Relaxed structures: P-4m2 InGaP2(100) [zincblende (110)] on Fm-3m CaO(100)

3 cells of InGaP2(100) on 6 of CaO(100), with [011] along [011]; the film is strained by +3.8% and −2.7% in the plane and +0.2% along its normal. The learned potential PET-MAD placed the film on the substrate, for up to three pairs of terminations. DFT then relaxed up to 6 Å on each side of the interface, with the rest of the substrate held and the rest of the film rigid, and the same atoms of each slab alone.

The interface (48 Ca, 18 Ga, 18 In, 48 O and 36 P atoms), relaxed in r2SCAN+rVV10:
168
Lattice="6.7783 0 0 0 10.1675 0 0 0 56" pbc="T T F"
Ca 1.696 1.692 7.183
Ca 5.085 1.692 7.183
O -0.001 3.386 7.214
O 3.389 3.386 7.214
Ca 1.696 5.081 7.183
Ca 5.085 5.081 7.183
O -0.001 6.775 7.214
O 3.389 6.775 7.214
Ca 1.696 8.47 7.183
Ca 5.085 8.47 7.183
O -0.001 10.165 7.214
O 3.389 10.165 7.214
Ca 0.001 3.388 9.549
Ca 3.39 3.388 9.549
Ca 0.001 6.777 9.549
Ca 3.39 6.777 9.549
Ca 0.001 10.166 9.549
Ca 3.39 10.166 9.549
O 1.694 1.694 9.559
O 5.083 1.694 9.559
O 1.694 5.084 9.559
O 5.083 5.084 9.559
O 1.694 8.473 9.559
O 5.083 8.473 9.559
O 0 0 11.941
O 3.389 0 11.941
Ca 1.695 1.695 11.941
Ca 5.084 1.695 11.941
O 0 3.389 11.941
O 3.389 3.389 11.941
Ca 1.695 5.084 11.941
Ca 5.084 5.084 11.941
O 0 6.778 11.941
O 3.389 6.778 11.941
Ca 1.695 8.473 11.941
Ca 5.084 8.473 11.941
Ca 0 0 14.337
Ca 3.389 0 14.337
O 1.695 1.695 14.337
O 5.084 1.695 14.337
Ca 0 3.389 14.337
Ca 3.389 3.389 14.337
O 1.695 5.084 14.337
O 5.084 5.084 14.337
Ca 0 6.778 14.337
Ca 3.389 6.778 14.337
O 1.695 8.473 14.337
O 5.084 8.473 14.337
O 0 0 16.734
O 3.389 0 16.734
Ca 1.695 1.695 16.734
Ca 5.084 1.695 16.734
O 0 3.389 16.734
O 3.389 3.389 16.734
Ca 1.695 5.084 16.734
Ca 5.084 5.084 16.734
O 0 6.778 16.734
O 3.389 6.778 16.734
Ca 1.695 8.473 16.734
Ca 5.084 8.473 16.734
Ca 0 0 19.13
Ca 3.389 0 19.13
O 1.695 1.695 19.13
O 5.084 1.695 19.13
Ca 0 3.389 19.13
Ca 3.389 3.389 19.13
O 1.695 5.084 19.13
O 5.084 5.084 19.13
Ca 0 6.778 19.13
Ca 3.389 6.778 19.13
O 1.695 8.473 19.13
O 5.084 8.473 19.13
Ca 1.698 1.703 21.521
Ca 5.088 1.696 21.499
O 0.043 3.423 21.515
O 3.367 3.401 21.548
Ca 1.707 5.081 21.521
Ca 5.094 5.088 21.524
O 3.39 6.787 21.537
Ca 1.679 8.473 21.497
Ca 5.082 8.468 21.479
O 6.737 10.14 21.525
O 3.422 10.152 21.524
O 6.777 6.781 21.574
O 5.154 1.693 23.738
O 1.666 8.518 23.693
O 1.661 1.699 23.823
O 5.069 5.152 23.752
Ca 0.023 0.021 23.919
Ca 3.307 0.056 23.912
Ca 6.774 3.375 23.889
Ca 3.373 6.765 23.903
Ca 3.502 3.325 23.992
Ca 0.001 6.797 24.074
O 1.805 5.031 24.231
O 5.016 8.423 24.408
P 4.08 0.867 26.644
P 6.247 4.213 26.641
In 1.793 5.137 26.574
P 1.886 7.656 26.567
In 4.336 8.511 26.573
In 6.317 1.793 27.137
P 3.164 3.999 28.483
P 5.53 7.378 28.522
Ga 0.984 8.225 28.636
P 1.018 0.526 28.657
Ga 3.151 1.558 28.666
Ga 5.345 4.953 28.653
P 4.186 0.765 30.644
In 6.556 1.604 30.633
P 6.42 4.166 30.626
In 2.038 4.961 30.562
In 4.335 8.366 30.556
P 1.959 7.521 30.661
P 0.969 0.604 32.607
Ga 3.141 1.559 32.605
P 3.228 3.993 32.607
Ga 5.4 4.948 32.605
P 5.487 7.383 32.607
Ga 0.882 8.337 32.605
P 4.179 0.773 34.6
In 6.553 1.598 34.603
P 6.438 4.162 34.6
In 2.034 4.987 34.603
P 1.919 7.552 34.6
In 4.293 8.376 34.603
P 0.969 0.604 36.599
Ga 3.141 1.559 36.596
P 3.228 3.993 36.599
Ga 5.4 4.948 36.596
P 5.487 7.383 36.599
Ga 0.882 8.337 36.596
P 4.179 0.773 38.592
In 6.553 1.598 38.595
P 6.438 4.162 38.592
In 2.034 4.987 38.595
P 1.919 7.552 38.592
In 4.293 8.376 38.595
P 0.969 0.604 40.59
Ga 3.141 1.559 40.587
P 3.228 3.993 40.59
Ga 5.4 4.948 40.587
P 5.487 7.383 40.59
Ga 0.882 8.337 40.587
P 4.179 0.773 42.583
In 6.553 1.598 42.586
P 6.438 4.162 42.583
In 2.034 4.987 42.586
P 1.919 7.552 42.583
In 4.293 8.376 42.586
Ga 3.13 1.577 44.545
Ga 5.389 4.966 44.545
Ga 0.87 8.355 44.545
P 0.947 0.627 44.612
P 3.207 4.016 44.612
P 5.466 7.405 44.612
P 4.188 0.757 46.522
P 6.447 4.146 46.522
P 1.928 7.535 46.522
In 6.555 1.586 46.693
In 2.036 4.975 46.693
In 4.295 8.364 46.693
Ga 2.853 1.786 48.146
Ga 5.112 5.175 48.146
Ga 0.593 8.564 48.146
P 0.878 0.674 48.834
P 3.138 4.063 48.834
P 5.397 7.452 48.834

The strained slab of P-4m2 InGaP2(100) [zincblende (110)] alone (18 Ga, 18 In and 36 P atoms), relaxed in r2SCAN+rVV10:
72
Lattice="6.7783 0 0 0 10.1675 0 0 0 35.84" pbc="T T F"
P 4.018 0.885 6.741
P 6.278 4.275 6.74
P 1.759 7.664 6.74
In 6.249 1.836 7.282
In 1.73 5.225 7.282
In 3.989 8.614 7.282
Ga 3.152 1.554 8.84
Ga 5.412 4.943 8.84
Ga 0.893 8.333 8.84
P 0.968 0.607 8.867
P 3.227 3.996 8.867
P 5.487 7.386 8.867
P 4.173 0.788 10.878
In 6.558 1.612 10.895
P 6.433 4.177 10.878
In 2.039 5.001 10.895
P 1.914 7.567 10.878
In 4.299 8.39 10.895
P 0.978 0.61 12.879
Ga 3.15 1.565 12.876
P 3.237 3.999 12.879
Ga 5.409 4.954 12.876
P 5.496 7.389 12.879
Ga 0.89 8.343 12.876
P 4.188 0.779 14.872
In 6.562 1.604 14.875
P 6.447 4.169 14.872
In 2.043 4.993 14.875
P 1.928 7.558 14.872
In 4.302 8.382 14.875
P 0.978 0.61 16.87
Ga 3.15 1.565 16.867
P 3.237 3.999 16.87
Ga 5.409 4.954 16.867
P 5.496 7.389 16.87
Ga 0.89 8.343 16.867
P 4.188 0.779 18.863
In 6.562 1.604 18.866
P 6.447 4.169 18.863
In 2.043 4.993 18.866
P 1.928 7.558 18.863
In 4.302 8.382 18.866
P 0.978 0.61 20.861
Ga 3.15 1.565 20.859
P 3.237 3.999 20.861
Ga 5.409 4.954 20.859
P 5.496 7.389 20.861
Ga 0.89 8.343 20.859
P 4.188 0.779 22.854
In 6.562 1.604 22.857
P 6.447 4.169 22.854
In 2.043 4.993 22.857
P 1.928 7.558 22.854
In 4.302 8.382 22.857
Ga 3.139 1.583 24.817
Ga 5.398 4.972 24.817
Ga 0.879 8.361 24.817
P 0.956 0.633 24.883
P 3.216 4.022 24.883
P 5.475 7.411 24.883
P 4.197 0.763 26.794
P 6.456 4.152 26.794
P 1.937 7.541 26.794
In 6.564 1.592 26.964
In 2.045 4.981 26.964
In 4.304 8.37 26.964
Ga 2.862 1.792 28.417
Ga 5.121 5.181 28.417
Ga 0.602 8.57 28.417
P 0.887 0.68 29.105
P 3.147 4.069 29.105
P 5.406 7.458 29.105

The interface (48 Ca, 18 Ga, 18 In, 48 O and 36 P atoms), relaxed in r2SCAN+rVV10:
168
Lattice="6.7783 0 0 0 10.1675 0 0 0 56" pbc="T T F"
Ca 1.696 1.692 6.953
Ca 5.085 1.692 6.953
O -0.001 3.386 6.984
O 3.389 3.386 6.984
Ca 1.696 5.081 6.953
Ca 5.085 5.081 6.953
O -0.001 6.775 6.984
O 3.389 6.775 6.984
Ca 1.696 8.47 6.953
Ca 5.085 8.47 6.953
O -0.001 10.165 6.984
O 3.389 10.165 6.984
O 1.694 1.694 9.329
O 5.083 1.694 9.329
Ca 0.001 3.388 9.319
Ca 3.39 3.388 9.319
O 1.694 5.084 9.329
O 5.083 5.084 9.329
Ca 0.001 6.777 9.319
Ca 3.39 6.777 9.319
O 1.694 8.473 9.329
O 5.083 8.473 9.329
Ca 0.001 10.166 9.319
Ca 3.39 10.166 9.319
O 0 0 11.711
O 3.389 0 11.711
Ca 1.695 1.695 11.711
Ca 5.084 1.695 11.711
O 0 3.389 11.711
O 3.389 3.389 11.711
Ca 1.695 5.084 11.711
Ca 5.084 5.084 11.711
O 0 6.778 11.711
O 3.389 6.778 11.711
Ca 1.695 8.473 11.711
Ca 5.084 8.473 11.711
Ca 0 0 14.107
Ca 3.389 0 14.107
O 1.695 1.695 14.107
O 5.084 1.695 14.107
Ca 0 3.389 14.107
Ca 3.389 3.389 14.107
O 1.695 5.084 14.107
O 5.084 5.084 14.107
Ca 0 6.778 14.107
Ca 3.389 6.778 14.107
O 1.695 8.473 14.107
O 5.084 8.473 14.107
O 0 0 16.504
O 3.389 0 16.504
Ca 1.695 1.695 16.504
Ca 5.084 1.695 16.504
O 0 3.389 16.504
O 3.389 3.389 16.504
Ca 1.695 5.084 16.504
Ca 5.084 5.084 16.504
O 0 6.778 16.504
O 3.389 6.778 16.504
Ca 1.695 8.473 16.504
Ca 5.084 8.473 16.504
Ca 0 0 18.9
Ca 3.389 0 18.9
O 1.695 1.695 18.9
O 5.084 1.695 18.9
Ca 0 3.389 18.9
Ca 3.389 3.389 18.9
O 1.695 5.084 18.9
O 5.084 5.084 18.9
Ca 0 6.778 18.9
Ca 3.389 6.778 18.9
O 1.695 8.473 18.9
O 5.084 8.473 18.9
O 0.004 0 21.289
Ca 1.693 1.69 21.292
Ca 5.089 1.696 21.293
O 0.004 3.385 21.311
O 3.388 3.386 21.298
Ca 1.696 5.082 21.289
Ca 5.081 5.077 21.298
O 3.394 6.774 21.297
O 6.773 6.773 21.299
Ca 1.695 8.47 21.293
Ca 5.083 8.469 21.283
O 3.387 10.164 21.302
O 1.708 1.665 23.649
O 5.075 1.707 23.615
O 1.689 5.099 23.6
Ca 6.775 6.772 23.639
O 1.689 8.465 23.637
O 5.091 8.468 23.601
Ca 3.407 10.154 23.649
Ca 0.014 3.383 23.694
Ca 3.385 3.381 23.654
O 5.086 5.054 23.668
Ca 3.377 6.783 23.684
Ca 6.769 10.162 23.661
P 2.042 3.364 26.63
P 4.345 6.75 26.655
P 6.573 10.136 26.705
Ga 1.775 1.094 27.309
Ga 4.031 4.48 27.304
Ga 6.303 7.869 27.345
In 5.474 0.913 28.811
In 0.983 4.29 28.785
In 3.24 7.681 28.783
P 3.111 0.07 28.947
P 5.378 3.467 28.937
P 0.866 6.846 28.96
Ga 2.055 0.883 30.928
P 2.136 3.321 30.863
Ga 4.319 4.274 30.925
P 4.394 6.712 30.864
Ga 6.574 7.664 30.934
P 6.652 10.102 30.867
P 3.105 0.08 32.892
In 5.479 0.904 32.895
P 5.365 3.469 32.892
In 0.96 4.294 32.895
P 0.846 6.859 32.892
In 3.22 7.683 32.895
Ga 2.068 0.865 34.888
P 2.155 3.3 34.89
Ga 4.327 4.255 34.888
P 4.414 6.689 34.89
Ga 6.587 7.644 34.888
P 6.673 10.079 34.89
P 3.105 0.08 36.883
In 5.479 0.904 36.886
P 5.365 3.469 36.883
In 0.96 4.294 36.886
P 0.846 6.859 36.883
In 3.22 7.683 36.886
Ga 2.068 0.865 38.879
P 2.155 3.3 38.881
Ga 4.327 4.255 38.879
P 4.414 6.689 38.881
Ga 6.587 7.644 38.879
P 6.673 10.079 38.881
P 3.105 0.08 40.874
In 5.479 0.904 40.877
P 5.365 3.469 40.874
In 0.96 4.294 40.877
P 0.846 6.859 40.874
In 3.22 7.683 40.877
Ga 2.068 0.865 42.87
P 2.155 3.3 42.873
Ga 4.327 4.255 42.87
P 4.414 6.689 42.873
Ga 6.587 7.644 42.87
P 6.673 10.079 42.873
In 5.474 0.916 44.844
In 0.955 4.305 44.844
In 3.214 7.695 44.844
P 3.09 0.093 44.871
P 5.349 3.482 44.871
P 0.83 6.871 44.871
Ga 2.053 0.864 46.899
P 2.137 3.306 46.881
Ga 4.312 4.253 46.899
P 4.396 6.695 46.881
Ga 6.572 7.643 46.899
P 6.655 10.085 46.881
In 5.154 1.148 48.462
In 0.635 4.537 48.462
In 2.894 7.926 48.462
P 2.926 0.193 49.011
P 5.186 3.582 49.011
P 0.667 6.971 49.011

The strained slab of P-4m2 InGaP2(100) [zincblende (110)] alone (18 Ga, 18 In and 36 P atoms), relaxed in r2SCAN+rVV10:
72
Lattice="6.7783 0 0 0 10.1675 0 0 0 35.84" pbc="T T F"
P 2.058 3.36 6.73
P 4.318 6.749 6.731
P 6.577 10.139 6.731
Ga 1.763 1.088 7.435
Ga 4.022 4.477 7.433
Ga 6.282 7.867 7.434
In 5.486 0.885 8.869
In 0.967 4.274 8.869
In 3.227 7.663 8.869
P 3.114 0.055 9.045
P 5.374 3.445 9.044
P 0.855 6.833 9.044
Ga 2.054 0.875 11.021
P 2.13 3.314 10.952
Ga 4.314 4.264 11.021
P 4.389 6.703 10.952
Ga 6.573 7.653 11.021
P 6.648 10.092 10.952
P 3.103 0.072 12.982
In 5.477 0.896 12.985
P 5.362 3.461 12.982
In 0.958 4.285 12.985
P 0.844 6.85 12.982
In 3.218 7.674 12.985
Ga 2.066 0.857 14.978
P 2.152 3.292 14.98
Ga 4.325 4.246 14.978
P 4.412 6.681 14.98
Ga 6.584 7.635 14.978
P 6.671 10.07 14.98
P 3.103 0.072 16.974
In 5.477 0.896 16.977
P 5.362 3.461 16.974
In 0.958 4.285 16.977
P 0.844 6.85 16.974
In 3.218 7.674 16.977
Ga 2.066 0.857 18.969
P 2.152 3.292 18.972
Ga 4.325 4.246 18.969
P 4.412 6.681 18.972
Ga 6.584 7.635 18.969
P 6.671 10.07 18.972
P 3.103 0.072 20.965
In 5.477 0.896 20.968
P 5.362 3.461 20.965
In 0.958 4.285 20.968
P 0.844 6.85 20.965
In 3.218 7.674 20.968
Ga 2.066 0.857 22.961
P 2.152 3.292 22.963
Ga 4.325 4.246 22.961
P 4.412 6.681 22.963
Ga 6.584 7.635 22.961
P 6.671 10.07 22.963
In 5.471 0.908 24.934
In 0.953 4.297 24.934
In 3.212 7.686 24.934
P 3.087 0.084 24.962
P 5.347 3.473 24.962
P 0.828 6.862 24.962
Ga 2.051 0.856 26.989
P 2.134 3.298 26.971
Ga 4.31 4.245 26.989
P 4.394 6.687 26.971
Ga 6.57 7.634 26.989
P 6.653 10.076 26.971
In 5.152 1.139 28.553
In 0.633 4.528 28.553
In 2.892 7.918 28.553
P 2.924 0.184 29.101
P 5.183 3.573 29.101
P 0.664 6.963 29.101
